Relaxed structures: amorphous SiO2/HfO2 with an oxide layer of 75% La and 25% Ge

Each slab has the added oxide between SiO2 below and HfO2 above. Learned potentials melted, quenched and relaxed it. DFT then relaxed only its middle, for up to 12 steps.

A slab (Ge2Hf24La6O109Si24), relaxed in r2SCAN:
165
Lattice="10.5 0 0 0 10.5 0 0 0 30" pbc="T T F"
O 2.996 5.014 5.354
O 5.246 6.572 5.695
O 5.366 3.873 5.755
Si 4.455 5.193 6.057
O 0.257 4.085 6.319
O 7.318 8.254 6.29
Si 1.819 4.564 6.422
O 7.016 1.911 6.494
O 10.146 8.079 6.644
Si 5.887 7.631 6.78
O 3.101 0.407 6.875
O 2.465 3.141 6.943
Si 5.922 2.995 7.015
O 4.772 8.794 7.033
O 1.563 6.036 7.085
Si 8.675 8.676 7.128
O 8.685 10.321 7.176
Si 8.118 1.306 7.528
Si 0.922 7.451 7.524
O 2.119 8.527 7.462
Si 3.167 1.871 7.623
O 9.255 2.443 7.639
Si 3.418 9.474 7.608
O 4.248 5.209 7.715
O 4.739 2.2 7.771
Si 10.026 3.853 7.772
O 6.521 4.073 8.106
O 9.201 5.213 8.173
O 6.17 6.789 8.153
Si 5.619 5.339 8.626
O 8.483 7.932 8.553
O 7.323 1.287 8.943
O 0.644 3.569 8.926
O 0.328 7.123 9.018
O 2.486 1.594 9.079
Si 9.276 6.598 9.072
O 3.622 9.763 9.211
Si 2.773 0.345 10.082
O 5.282 5.122 10.169
O 9.358 0.305 10.279
Si 8.192 1.436 10.299
O 8.973 2.881 10.407
Si 0.086 3.229 10.447
O 8.898 6.474 10.618
O 1.421 10.054 10.552
O 0.766 1.929 11.108
Si 0.193 0.398 11.204
O 3.55 0.8 11.421
O 0.386 4.463 11.433
O 7.162 1.215 11.507
Si 5.119 4.479 11.659
O 3.893 3.391 11.765
O 6.47 3.669 12.103
Si 9.065 7.186 12.103
O 10.433 8.041 12.362
Si 3.754 1.955 12.543
O 4.858 5.724 12.612
O 7.682 7.822 12.567
O 10.296 0.11 12.718
Si 6.642 2.159 12.695
La 2.921 7.178 12.787
Si 0.052 4.843 12.982
O 9.298 5.853 13.041
O 5.207 1.661 13.251
O 1.416 5.421 13.633
O 2.609 1.968 13.684
O 9.959 3.582 13.841
O 2.026 8.892 13.842
Ge 0.338 9.273 13.752
O 7.77 2.095 13.864
La 6.544 6.71 14.149
O 4.35 7.571 14.468
Si 8.517 3.356 14.584
O 7.479 4.55 14.82
O 0.785 0.425 15.01
Si 2.177 1.21 15.096
O 9.724 8.885 15.061
O 3.442 0.35 15.616
O 8.24 6.731 15.842
O 4.512 3.794 15.929
La 1.922 4.96 15.944
O 8.843 2.98 16.129
La 9.163 0.55 16.164
O 1.9 2.433 16.221
O 1.332 7.354 16.234
O 6.733 0.298 16.413
La 3.347 8.409 16.379
Hf 9.844 7.558 16.732
La 4.917 1.711 16.859
Hf 8.174 4.966 16.867
O 10.299 5.4 16.93
O 3.779 6.029 16.92
Si 4.729 4.768 17.21
O 6.303 4.99 17.519
O 8.767 9.066 17.603
O 0.173 1.053 17.929
O 5.481 8.221 17.88
Hf 6.853 9.671 18.027
Ge 1.577 2.118 18.059
O 3.031 1.069 18.2
O 8.593 6.536 18.32
O 1.498 3.899 18.406
O 4.18 3.916 18.5
O 8.79 4.065 18.762
O 8.264 0.61 18.932
Hf 10.441 5.328 19.01
O 0.202 7.44 19.029
O 3.156 7.741 18.953
O 5.59 0.551 19.061
Hf 5.092 7.627 19.798
Hf 10.264 0.607 19.913
O 1.454 1.894 19.972
Hf 8.47 7.64 20.036
O 6.849 8.875 20.014
Hf 3.023 4.203 20.137
Hf 3.213 0.568 20.157
O 6.715 6.302 20.182
O 1.511 9.802 20.164
O 6.521 2.862 20.291
Hf 7.559 4.488 20.274
O 1.508 5.627 20.311
Hf 1.797 7.764 20.265
Hf 7.1 1.05 20.417
O 4.139 5.833 20.663
O 9.272 5.782 20.731
O 4.193 9.3 20.738
O 9.44 9.35 20.716
O 9.201 2.092 20.768
O 3.903 2.384 20.758
O 2.791 0.616 22.334
O 8.042 0.616 22.323
O 2.792 4.094 22.332
O 8.043 4.093 22.324
O 2.805 7.604 22.329
O 8.056 7.604 22.319
O 0.072 0.607 22.53
O 5.32 0.606 22.529
O 0.073 4.1 22.53
O 5.321 4.1 22.529
O 0.083 7.603 22.52
O 5.331 7.604 22.517
Hf 4.204 2.353 22.82
Hf 9.456 2.352 22.813
Hf 4.216 5.852 22.811
Hf 9.469 5.851 22.806
Hf 4.216 9.354 22.813
Hf 9.469 9.353 22.805
Hf 1.546 0.604 23.921
Hf 6.799 0.605 23.912
Hf 1.548 4.099 23.919
Hf 6.799 4.099 23.913
Hf 1.554 7.602 23.913
Hf 6.806 7.603 23.905
O 0.398 2.352 24.343
O 2.842 2.355 24.301
O 5.651 2.354 24.341
O 8.093 2.354 24.292
O 0.409 5.856 24.337
O 2.85 5.852 24.284
O 5.661 5.857 24.333
O 8.101 5.851 24.275
O 0.408 9.35 24.336
O 2.85 9.355 24.285
O 5.662 9.351 24.335
O 8.101 9.356 24.274

A slab (Ge2Hf24La6O109Si24), relaxed in r2SCAN:
165
Lattice="10.5 0 0 0 10.5 0 0 0 30" pbc="T T F"
O 10.183 8.895 5.439
O 0.717 1.18 5.662
O 9.416 6.224 5.71
O 10.373 3.712 5.788
O 7.665 4.291 6.06
Si 0.645 10.102 6.134
O 4.187 0.811 6.157
O 5.076 3.48 6.202
Si 9.2 7.764 6.205
O 2.51 2.918 6.339
O 7.568 8.087 6.259
O 2.205 9.547 6.29
Si 9.216 4.729 6.364
Si 0.905 2.618 6.465
O 4.89 8.663 6.612
Si 3.995 2.358 6.731
Si 6.223 4.49 6.808
O 5.842 6.102 6.769
Si 3.746 9.859 6.831
Si 6.169 7.696 7.068
O 10.27 10.38 7.468
O 9.73 7.758 7.74
O 9.373 4.705 7.994
O 0.59 2.769 8.085
O 6.368 3.982 8.336
O 4.166 2.169 8.351
Si 9.988 9.17 8.481
O 3.679 10.112 8.451
O 6.127 0.39 8.633
O 6.428 7.874 8.691
Si 10.389 3.931 9.007
Si 4.596 0.791 9.114
O 0.977 9.071 9.102
Si 6.908 9.425 9.24
O 8.571 9.499 9.159
O 0.911 5.14 9.275
Si 6.747 3.773 9.887
O 7.639 2.405 10.141
O 2.512 6.922 10.118
O 3.025 4.103 10.255
O 10.041 3.26 10.411
Si 2.03 5.373 10.392
Si 1.58 8.252 10.409
O 4.132 1.381 10.588
O 7.55 5.001 10.607
O 6.347 9.355 10.73
O 5.453 3.62 10.822
Si 3.993 2.994 11.002
O 0.201 7.705 11.128
Si 8.883 2.397 11.201
O 2.366 9.177 11.469
O 9.565 1.12 11.846
O 1.281 5.367 11.863
Si 8.014 4.955 12.181
Si 0.234 6.557 12.33
Si 5.989 9.094 12.279
O 9.226 5.985 12.366
O 3.453 3.092 12.521
O 8.541 3.424 12.454
O 5.705 7.528 12.645
O 4.636 9.904 12.645
Si 3.035 9.657 12.909
O 7.224 9.619 13.142
O 6.868 5.28 13.251
La 9.626 9.507 13.282
O 2.267 0.524 13.355
La 0.804 2.486 13.374
O 4.261 5.523 13.566
O 0.601 7.337 13.641
Si 5.688 6.297 13.709
Si 3.705 3.997 13.919
O 2.922 8.683 14.203
O 2.182 4.131 14.461
O 10.474 0.723 14.698
O 4.756 3.201 14.777
O 6.021 6.868 15.217
O 8.828 8.761 15.151
O 9.948 3.192 15.251
La 6.439 9.51 15.473
La 1.935 6.476 15.65
O 7.645 1.055 15.827
O 9.888 6.169 15.794
La 2.193 10.347 15.783
Hf 9.478 1.475 16.359
Ge 9.686 4.553 16.366
O 4.47 0.437 16.493
O 3.92 5.67 16.545
La 5.899 2.52 16.569
O 0.917 8.364 16.682
Ge 5.167 6.766 16.89
Hf 9.431 7.955 16.872
O 8.108 4.081 16.955
O 4.662 8.445 16.976
O 0.455 0.428 17.248
O 7.548 8.895 17.345
O 0.55 4.227 17.402
O 6.232 6.366 18.271
O 8.866 1.358 18.421
O 9.1 6.5 18.388
Hf 4.35 10.126 18.429
O 2.635 0.818 18.54
O 1.763 5.957 18.548
O 6.056 0.894 18.559
O 6.054 3.591 18.56
O 9.615 9.103 18.733
Hf 7.67 4.747 18.905
O 2.785 8.796 18.991
Hf 1.008 9.942 19.006
Si 0.684 4.739 19.053
Hf 7.633 9.987 19.056
O 9.598 4.132 19.366
O 5.699 9.04 19.441
O 1.348 3.413 19.75
Hf 2.339 7.109 20.065
Hf 2.675 2.042 20.206
Hf 5.89 2.232 20.155
Hf 9.349 2.228 20.166
Hf 6.049 7.275 20.187
Hf 9.484 7.433 20.165
O 4.183 3.229 20.333
O 7.632 3.289 20.446
O 0.764 8.409 20.427
O 0.643 0.797 20.49
O 4.215 6.447 20.533
O 7.815 8.499 20.452
O 4.276 0.633 20.57
O 0.563 5.825 20.566
O 7.652 5.983 20.586
O 7.785 0.773 20.673
O 2.452 1.868 22.27
O 5.952 1.865 22.27
O 9.458 1.87 22.271
O 2.451 7.117 22.268
O 5.955 7.114 22.266
O 9.463 7.119 22.269
O 2.449 4.59 22.466
O 5.951 4.587 22.463
O 9.452 4.59 22.463
O 2.453 9.84 22.469
O 5.952 9.838 22.463
O 9.454 9.84 22.468
Hf 4.2 5.702 22.748
Hf 0.703 0.455 22.756
Hf 4.202 0.454 22.755
Hf 7.702 0.452 22.755
Hf 0.701 5.707 22.752
Hf 7.701 5.702 22.75
Hf 2.448 3.117 23.855
Hf 5.949 3.116 23.855
Hf 9.452 3.119 23.855
Hf 2.453 8.366 23.855
Hf 5.952 8.364 23.853
Hf 9.455 8.368 23.857
O 0.702 1.825 24.228
O 4.2 1.821 24.228
O 7.698 1.821 24.226
O 0.702 7.073 24.229
O 4.203 7.069 24.222
O 7.703 7.071 24.222
O 0.698 4.268 24.282
O 4.2 4.262 24.276
O 7.7 4.263 24.277
O 0.704 9.516 24.285
O 4.204 9.511 24.28
O 7.701 9.512 24.281

A slab (Ge2Hf24La6O109Si24), relaxed in r2SCAN:
165
Lattice="10.5 0 0 0 10.5 0 0 0 30" pbc="T T F"
O 1.71 0.561 5.487
O 2.025 3.406 5.614
O 8.828 3.955 5.925
O 2.77 6.049 5.877
O 9.518 6.581 5.867
O 4.935 7.755 5.99
O 2.35 8.626 5.995
O 10.242 9.147 5.961
Si 1.447 2 6.208
O 10.325 1.927 6.33
Si 1.227 9.735 6.33
O 7.623 1.511 6.435
Si 3.375 7.465 6.445
O 7.717 8.217 6.541
Si 2.111 4.739 6.59
Si 9.323 7.994 6.649
Si 8.882 2.516 6.702
Si 9.522 5.212 6.709
Si 6.15 8.318 6.961
O 0.576 4.932 7.089
O 5.924 9.937 7.054
Si 6.875 0.625 7.602
O 2.175 1.933 7.665
O 3.033 4.495 7.886
O 1.116 10.161 7.92
O 8.635 5.38 8.077
O 3.365 7.484 8.07
O 9.944 7.774 8.155
O 8.842 2.826 8.3
O 5.944 7.46 8.341
O 8.086 10.448 8.447
O 5.98 1.523 8.594
Si 1.67 0.915 8.817
Si 8.258 4.146 9.052
Si 4.543 7.228 9.16
O 6.67 3.954 9.275
Si 3.429 4.519 9.419
O 0.553 1.76 9.641
Si 5.729 2.687 9.66
O 4.181 3.134 9.73
O 4.465 5.712 9.689
Si 10.128 7.863 9.738
O 2.717 0.359 9.908
Si 8.536 10.192 10.028
O 1.042 7.181 10.124
O 9.993 9.448 10.056
O 9.077 4.344 10.405
O 2.156 4.736 10.405
O 4.322 8.184 10.428
O 9.025 7.152 10.671
O 7.472 9.226 10.801
O 8.899 1.037 10.906
Si 10.423 1.598 11.13
O 6.001 2.086 11.141
Si 1.574 6.061 11.155
Si 2.505 0.294 11.525
O 6.632 6.588 11.516
Si 7.745 7.73 11.539
O 0.99 0.679 11.931
Si 9.617 4.378 11.922
O 10.434 2.946 12.049
O 2.749 6.739 12.042
Si 3.748 8.07 11.953
O 3.523 1.406 12.14
O 0.377 5.485 12.114
O 2.753 9.341 12.119
Si 5.038 1.919 12.427
O 8.483 4.507 13.001
O 8.122 8.043 13.106
O 4.874 8.145 13.066
O 4.882 3.272 13.307
La 6.333 5.38 13.444
O 5.728 0.946 13.535
La 2.078 3.814 14.122
La 6.413 9.305 14.323
O 3.687 5.455 14.491
O 0.228 9.741 14.631
La 10.133 7.493 14.711
O 0.416 4.929 14.972
Hf 5.322 2.24 15.216
O 8.131 5.862 15.278
O 5.642 7.114 15.357
O 6.792 3.418 15.472
O 0.621 1.967 15.584
O 3.417 2.644 15.727
Si 0.344 0.316 15.824
Ge 3.924 6.451 15.89
La 9.177 3.745 16.008
O 8.003 8.405 15.997
O 2.738 7.706 16.128
O 5.678 0.469 16.179
Ge 7.149 6.871 16.29
O 9.471 0.156 16.72
O 1.716 10.499 16.741
O 0.039 7.844 17.012
Hf 2.13 2.127 17.344
O 4.349 5.622 17.316
Hf 1.906 8.633 17.752
Hf 9.154 9.066 17.862
O 7.037 6.532 17.956
Hf 5.537 0.246 18.16
O 2.01 3.909 18.21
O 9.604 4.585 18.168
O 3.78 1.519 18.393
O 3.915 9.401 18.392
O 0.459 1.858 18.477
O 7.132 9.483 18.498
O 6.72 1.697 18.737
O 0.31 9.595 18.885
Hf 8.353 5.635 19.31
O 2.574 7.452 19.287
La 3.742 5.173 19.416
O 8.715 7.672 19.637
Hf 0.439 3.782 19.779
O 6.878 4.439 19.815
Hf 0.126 0.753 20.166
O 9.278 2.345 20.328
Hf 3.814 8.678 20.279
Hf 3.556 1.564 20.437
Hf 7.152 2.579 20.41
O 5.527 7.673 20.383
Hf 7.253 8.752 20.364
O 1.719 2.255 20.56
O 5.261 10.332 20.572
O 5.067 2.811 20.664
O 1.879 4.88 20.703
O 2.308 10.219 20.717
O 9.432 4.928 20.777
O 8.84 10.168 20.753
O 0.244 1.12 22.384
O 3.75 1.117 22.39
O 7.25 1.124 22.395
O 0.249 6.366 22.38
O 3.759 6.365 22.385
O 7.265 6.372 22.389
O 0.254 3.838 22.581
O 3.755 3.838 22.585
O 7.254 3.844 22.592
O 0.252 9.093 22.574
O 3.757 9.089 22.577
O 7.255 9.094 22.584
Hf 2.004 4.951 22.867
Hf 5.505 4.956 22.874
Hf 9.007 4.959 22.871
Hf 2.003 10.205 22.863
Hf 5.505 10.208 22.875
Hf 9.003 10.212 22.869
Hf 0.251 2.368 23.973
Hf 3.751 2.367 23.977
Hf 7.252 2.374 23.981
Hf 0.255 7.62 23.963
Hf 3.757 7.619 23.968
Hf 7.26 7.621 23.973
O 1.996 1.071 24.338
O 9.003 1.078 24.347
O 2.005 6.323 24.333
O 5.51 6.324 24.344
O 9.015 6.328 24.346
O 5.498 1.074 24.351
O 2.002 3.514 24.401
O 5.499 3.517 24.405
O 9.004 3.522 24.402
O 2.006 8.765 24.388
O 5.505 8.765 24.397
O 9.008 8.771 24.395

A slab (Ge2Hf24La6O109Si24), relaxed in r2SCAN:
165
Lattice="10.5 0 0 0 10.5 0 0 0 30" pbc="T T F"
O 8.546 9.016 5.377
O 9.991 1.163 5.574
O 8.214 6.169 5.607
O 1.482 3.083 6.002
O 9.409 3.753 6.02
Si 7.879 7.685 6.14
Si 9.007 10.452 6.129
O 6.736 4.058 6.203
O 7.59 0.715 6.345
O 2.165 5.665 6.286
O 6.249 7.796 6.296
Si 10.462 2.546 6.363
Si 8.198 4.75 6.45
O 4.088 3.887 6.623
O 3.49 7.952 6.589
Si 2.477 4.132 6.77
O 5.176 10.099 6.812
Si 4.969 8.501 7.034
Si 2.273 7.023 7.184
O 0.841 7.789 7.233
Si 5.566 3.624 7.251
Si 6.334 0.602 7.364
O 9.816 9.944 7.454
O 5.664 2.043 7.564
O 8.616 7.689 7.578
O 10.492 2.224 7.946
Si 10.016 8.405 7.954
O 8.33 4.993 8.066
O 2.137 4.033 8.355
O 5.89 4.426 8.65
O 4.992 8.235 8.623
O 6.987 0.029 8.729
O 2.608 6.528 8.709
Si 0.387 1.486 9.332
Si 7.31 4.896 9.331
O 1.042 0.014 9.395
Si 3.705 7.558 9.506
O 10.444 8.163 9.472
Si 1.714 3.942 9.915
O 9.476 1.525 10.068
O 2.63 8.63 10.129
O 1.476 2.355 10.153
O 7.328 6.235 10.221
Si 1.078 9.101 10.181
O 7.867 3.718 10.263
Si 7.047 0.024 10.386
O 0.292 4.655 10.379
O 8.44 9.736 10.631
O 4.446 6.754 10.67
Si 8.513 2.432 10.966
O 2.811 4.372 11.041
O 5.752 9.868 11.091
O 7.244 1.453 11.18
O 0.385 9.087 11.643
Si 7.681 6.438 11.805
Si 10.169 4.524 11.91
Si 9.235 9.145 11.891
O 9.532 3.012 12.127
O 8.884 5.438 12.227
O 8.341 7.838 12.186
Si 4.708 6.856 12.262
O 3.632 0.287 12.564
Si 2.621 4.65 12.65
O 6.221 6.283 12.558
Si 4.985 9.924 12.573
O 4.485 8.341 12.804
O 0.971 4.839 12.863
O 3.461 6.04 12.982
O 9.279 10.025 13.239
O 3.132 3.572 13.693
O 5.939 10.287 13.796
La 2.259 1.388 13.928
O 10.283 7.722 14.413
Si 10.143 9.344 14.459
O 1.15 9.918 14.572
La 2.115 7.626 15.028
O 9.205 9.605 15.732
O 3.621 1.378 15.759
O 4.433 8.089 15.887
La 5.357 10.291 15.989
O 9.444 4.926 16.123
O 1.342 3.112 16.227
O 3.129 5.847 16.376
La 3.73 3.565 16.493
La 9.16 7.177 16.617
Ge 10.194 3.512 16.706
O 9.61 1.848 16.824
Ge 4.591 6.691 16.904
O 0.978 8.048 16.915
O 5.764 5.365 16.968
O 6.844 1.262 17.091
Hf 8.545 0.189 17.221
O 7.222 8.91 17.192
La 1.22 1.521 18.471
O 10.355 3.737 18.524
O 4.94 7.276 18.548
O 10.172 10.069 18.467
O 5.113 3.225 18.632
O 2.529 3.634 18.733
O 10.286 6.677 18.744
O 2.469 10.073 18.739
O 7.595 6.768 18.836
O 5.215 10.347 18.756
O 7.66 3.381 18.859
Hf 1.156 8.495 18.901
Hf 6.434 4.993 18.961
O 2.37 6.794 18.974
Hf 6.485 8.676 19.125
O 7.747 10.462 19.144
Hf 6.391 1.635 19.154
Hf 1.179 5.159 19.315
O 10.169 1.608 20.265
Hf 3.79 3.31 20.334
O 4.952 5.179 20.298
Hf 3.786 10.324 20.321
Hf 9.043 3.338 20.364
Hf 9.014 6.786 20.381
Hf 3.811 6.958 20.396
O 10.282 8.537 20.506
Hf 9.249 10.298 20.454
O 4.96 1.597 20.596
O 5.016 8.607 20.636
O 2.482 1.615 20.685
O 10.245 5.052 20.729
O 7.684 5.092 20.788
O 7.75 8.545 20.792
O 2.463 8.596 20.817
O 7.671 1.74 20.861
O 2.474 5.064 20.884
O 3.605 3.351 22.481
O 8.855 3.352 22.488
O 3.607 6.85 22.48
O 8.858 6.848 22.487
O 3.606 10.347 22.479
O 8.859 10.349 22.488
O 1.077 3.354 22.676
O 6.33 3.355 22.679
O 1.08 6.853 22.678
O 6.332 6.855 22.681
O 1.079 10.354 22.679
O 6.331 10.356 22.679
Hf 2.193 1.605 22.964
Hf 7.445 1.605 22.971
Hf 2.194 5.104 22.964
Hf 7.446 5.105 22.973
Hf 2.195 8.604 22.965
Hf 7.446 8.605 22.972
Hf 4.858 3.354 24.065
Hf 10.111 3.353 24.07
Hf 4.858 6.854 24.066
Hf 10.11 6.853 24.07
Hf 4.858 10.353 24.065
Hf 10.111 10.353 24.071
O 3.563 1.602 24.435
O 8.815 1.605 24.444
O 3.565 5.105 24.436
O 8.816 5.105 24.446
O 3.565 8.602 24.437
O 8.817 8.601 24.445
O 0.756 1.605 24.492
O 6.004 1.604 24.492
O 0.758 5.103 24.491
O 6.005 5.104 24.493
O 0.757 8.605 24.491
O 6.005 8.606 24.492

A slab (Ge2Hf24La6O109Si24), relaxed in r2SCAN:
165
Lattice="10.5 0 0 0 10.5 0 0 0 29" pbc="T T F"
O 1.194 2.421 5.428
O 9.444 0.815 5.788
O 1.853 4.984 5.811
O 3.773 2.955 5.853
O 1.628 7.661 5.906
Si 2.246 3.444 6.146
O 3.962 6.274 6.132
O 5.391 8.342 6.062
O 7.312 9.922 6.087
O 5.031 0.62 6.202
Si 0.433 1.247 6.25
O 1.341 10.381 6.207
O 9.752 8.802 6.377
Si 2.404 6.354 6.501
O 6.418 5.698 6.633
Si 0.856 8.887 6.644
Si 8.786 10.09 6.64
Si 5.823 9.786 6.676
Si 4.861 2.137 6.761
O 6.269 3.005 6.772
Si 5.295 6.881 6.776
Si 6.443 4.4 7.625
O 2.088 3.343 7.745
O 0.125 1.775 7.753
O 2.34 6.485 8.13
O 1.108 8.76 8.242
O 4.353 1.982 8.312
O 5.719 9.681 8.304
O 8.699 10.322 8.255
O 5.27 7.155 8.378
O 5.158 4.375 8.621
Si 0.986 2.712 8.733
O 7.704 4.504 8.656
Si 1.553 7.498 9.144
Si 5.941 8.342 9.233
O 0.121 3.906 9.381
Si 4.643 3.081 9.479
O 7.542 8.278 9.521
Si 8.54 9.558 9.718
O 0.533 6.526 9.928
O 1.561 1.97 10.039
O 8.432 2.75 10.171
O 2.54 8.169 10.215
Si 7.93 4.298 10.256
O 5.784 2.39 10.373
Si 0.198 5.055 10.493
O 7.859 0.196 10.636
O 3.498 3.421 10.605
O 5.154 8.443 10.621
O 9.791 9.047 10.684
O 9.171 5.133 11.006
Si 8.434 1.572 11.216
Si 2.079 2.953 11.243
O 6.769 4.615 11.288
Si 3.711 8.141 11.295
O 1.25 4.355 11.555
O 9.937 1.489 11.75
Si 5.81 2.038 11.945
O 5.173 0.579 11.96
O 3.768 6.692 12.005
O 7.411 1.963 12.428
Ge 10.021 8.721 12.435
O 3.468 9.274 12.43
O 1.865 2.026 12.6
O 0.558 7.444 12.866
Si 0.411 1.312 13.006
O 5.198 2.978 13.06
Si 4.654 10.143 13.134
O 0.383 10.182 13.275
O 6.046 6.561 13.399
O 8.499 8.782 13.389
La 7.237 4.368 13.526
Si 4.426 6.362 13.457
O 5.84 9.186 13.706
O 3.723 5 13.963
Ge 7.093 7.919 14.173
O 10.282 2.07 14.29
O 4.139 0.437 14.466
O 3.847 7.404 14.548
La 1.718 6.4 14.709
O 8.06 6.386 14.651
La 4.06 2.983 15.113
O 6.092 3.937 15.465
O 10.237 7.311 15.608
O 9.389 4.616 15.795
La 0.044 9.645 15.796
Si 9.114 6.231 15.877
O 6.85 8.329 15.894
La 4.453 9.1 15.944
O 1.658 4.169 16.015
Hf 0.089 2.892 16.125
O 2.023 8.336 16.176
O 1.259 1.147 16.3
O 8.544 6.5 17.386
O 8.803 2.311 17.455
La 7.133 4.391 17.496
O 8.577 9.796 17.724
O 5.969 2.371 17.849
O 3.281 2.739 17.785
O 3.245 6.239 17.813
O 5.929 6.48 17.857
O 5.968 9.807 17.9
O 3.27 9.852 17.911
O 0.744 6.231 17.983
Hf 7.215 8.057 18.039
O 0.744 2.877 18.089
O 0.733 9.695 18.051
Hf 2.079 4.551 18.215
Hf 2.029 7.944 18.222
Hf 7.344 0.925 18.267
Hf 2.045 1.029 18.252
O 8.804 4.483 19.316
Hf 4.676 2.748 19.42
Hf 4.677 6.237 19.409
Hf 9.879 6.204 19.445
Hf 9.82 2.756 19.494
O 8.717 7.93 19.5
Hf 9.838 9.693 19.48
Hf 4.636 9.786 19.502
O 3.499 4.484 19.639
O 3.524 8.007 19.624
O 8.708 1 19.746
O 3.519 1.051 19.732
O 5.978 4.468 19.798
O 6.072 0.944 19.931
O 0.754 1.008 19.869
O 0.789 4.534 19.933
O 0.74 7.988 19.915
O 6.061 8.075 19.867
O 4.876 2.751 21.563
O 10.127 2.752 21.561
O 4.875 6.254 21.562
O 10.125 6.254 21.56
O 4.875 9.752 21.56
O 10.126 9.755 21.56
O 2.154 2.745 21.757
O 7.404 2.747 21.758
O 2.154 6.244 21.757
O 7.404 6.245 21.759
O 2.154 9.745 21.757
O 7.404 9.745 21.756
Hf 1.04 0.996 22.046
Hf 6.291 0.995 22.045
Hf 1.041 4.495 22.045
Hf 6.291 4.497 22.047
Hf 1.042 7.996 22.043
Hf 6.291 7.995 22.045
Hf 3.627 2.744 23.147
Hf 8.878 2.746 23.147
Hf 3.626 6.245 23.146
Hf 8.877 6.245 23.145
Hf 3.627 9.744 23.145
Hf 8.877 9.745 23.146
O 4.922 0.997 23.517
O 10.172 1 23.519
O 4.922 4.5 23.518
O 10.172 4.501 23.515
O 4.922 8 23.518
O 10.173 8.001 23.516
O 2.482 0.994 23.571
O 7.732 0.995 23.57
O 2.481 4.494 23.572
O 7.732 4.495 23.574
O 2.481 7.994 23.569
O 7.732 7.995 23.571

A slab (Ge2Hf24La6O109Si24), relaxed in r2SCAN:
165
Lattice="10.5 0 0 0 10.5 0 0 0 29" pbc="T T F"
O 4.05 3.231 5.028
O 6.595 4.036 5.101
O 1.349 4.02 5.28
O 7.47 6.649 5.291
O 6.12 1.372 5.438
O 5.039 7.69 5.446
O 3.249 5.728 5.511
Si 5.555 2.891 5.613
O 6.96 9.418 5.648
O 9.084 4.483 5.699
Si 2.902 4.169 5.761
Si 7.578 5.099 5.865
Si 6.583 7.89 5.927
O 8.576 0.774 6.119
Si 0.034 3.964 6.265
Si 3.808 7.034 6.275
Si 7.029 0.372 6.374
O 2.605 8.134 6.385
O 0.534 10.145 6.617
O 0.008 2.388 6.653
Si 9.966 0.881 6.929
O 5.448 2.96 7.219
Si 1.488 8.949 7.27
O 2.979 3.756 7.352
O 6.995 5.216 7.4
O 0.316 5.029 7.456
O 4.504 6.445 7.649
O 6.71 7.757 7.552
O 0.514 7.755 7.826
O 6.599 0.377 7.998
Si 6.077 6.374 8.118
Si 4.164 3.02 8.176
O 2.411 9.719 8.356
O 9.461 0.794 8.459
Si 0.559 6.25 8.467
O 3.743 1.508 8.584
Si 7.891 0.75 9.05
Si 3.366 0.08 9.306
O 1.919 6.046 9.355
O 4.58 3.896 9.457
O 9.842 6.149 9.531
O 4.588 9.435 9.46
O 7.64 2.244 9.65
O 5.934 6.75 9.697
O 7.792 10.091 10.159
Si 5.015 8.101 10.254
O 7.907 4.833 10.587
O 2.661 0.348 10.748
Si 8.916 6.145 10.818
Si 8.012 3.185 10.932
Si 2.33 6.429 10.909
O 3.815 7.219 10.855
O 8.274 7.633 10.967
La 5.192 4.819 11.329
O 9.504 2.768 11.407
O 5.961 8.606 11.443
Si 7.525 9.038 11.358
O 1.341 7.531 11.497
Ge 3.069 1.885 11.831
O 2.776 5.166 11.853
O 6.836 3.038 12.036
O 9.615 5.843 12.278
O 10.146 0.419 12.596
Si 10.251 2.078 12.707
O 1.341 2.424 12.733
O 7.709 9.829 12.75
La 1.627 9.135 12.998
O 3.246 0.492 13.217
O 9.699 8.269 13.247
Si 9.139 6.78 13.535
O 7.532 6.617 13.634
O 5.208 5.117 13.807
Ge 9.179 9.932 13.768
O 9.313 2.516 13.965
La 2.73 4.362 14.249
La 6.646 2.444 14.344
O 1.926 7.071 14.291
Si 3.987 0.835 14.61
O 5.511 0.28 14.69
Si 6.453 5.818 14.652
O 4.11 2.478 14.781
O 0.198 9.88 14.883
O 9.878 6.368 14.964
O 7.345 4.584 15.234
O 8.281 9.905 15.325
Si 0.955 6.729 15.532
O 5.944 6.949 15.655
O 3.133 0.137 15.82
O 1.306 2.645 15.858
La 9.598 3.836 15.864
O 1.36 5.27 16.076
O 7.813 2.033 16.296
La 6.135 9.104 16.259
Hf 9.844 9.463 16.64
O 0.877 7.915 16.705
Hf 2.324 1.447 17.095
O 8.263 8.288 17.389
O 4.326 8.149 17.733
O 0.943 10.377 17.706
O 3.531 2.914 17.88
O 9.066 3.433 18.133
Hf 2.391 8.788 18.117
O 9.093 0.205 18.182
Hf 7.733 1.75 18.168
O 6.17 0.454 18.301
O 3.333 0.074 18.505
O 1.062 2.565 18.542
O 9.815 6.678 19.023
O 2.577 6.902 18.992
O 6.486 3.03 19.212
Hf 7.98 7.638 19.18
O 6.506 6.104 19.297
Hf 4.679 7.171 19.456
Hf 2.945 3.377 19.617
O 6.212 8.623 19.596
Hf 4.901 10.464 19.728
Hf 10.066 3.549 19.826
O 1.106 8.868 19.782
Hf 10.338 10.488 19.758
O 1.197 1.911 19.994
O 1.266 4.76 20.06
Hf 0.885 6.782 20.056
O 4.221 5.023 20.244
O 9.071 1.748 20.327
O 3.966 1.795 20.431
Hf 6.457 4.414 20.384
O 3.805 8.771 20.397
O 9.014 8.982 20.352
O 8.592 4.866 20.477
O 5.125 3.487 22.006
O 10.374 3.489 22
O 5.122 6.985 21.999
O 10.372 6.987 21.994
O 5.127 10.491 22.005
O 10.376 10.492 21.998
O 2.595 3.488 22.199
O 7.844 3.486 22.198
O 2.591 6.988 22.188
O 7.842 6.987 22.188
O 2.597 10.49 22.199
O 7.844 10.487 22.195
Hf 3.711 1.74 22.489
Hf 8.96 1.737 22.483
Hf 3.708 5.24 22.483
Hf 8.958 5.237 22.477
Hf 3.708 8.737 22.481
Hf 8.958 8.737 22.475
Hf 1.119 3.488 23.588
Hf 6.372 3.486 23.591
Hf 1.119 6.987 23.58
Hf 6.372 6.985 23.583
Hf 1.122 10.487 23.586
Hf 6.373 10.484 23.59
O 2.265 1.738 24.013
O 5.074 1.74 23.969
O 7.517 1.734 24.009
O 10.323 1.74 23.96
O 2.264 5.24 24.007
O 5.073 5.24 23.96
O 7.516 5.238 24.005
O 10.321 5.243 23.956
O 2.266 8.735 24.005
O 5.074 8.736 23.955
O 7.518 8.733 24.005
O 10.323 8.739 23.951
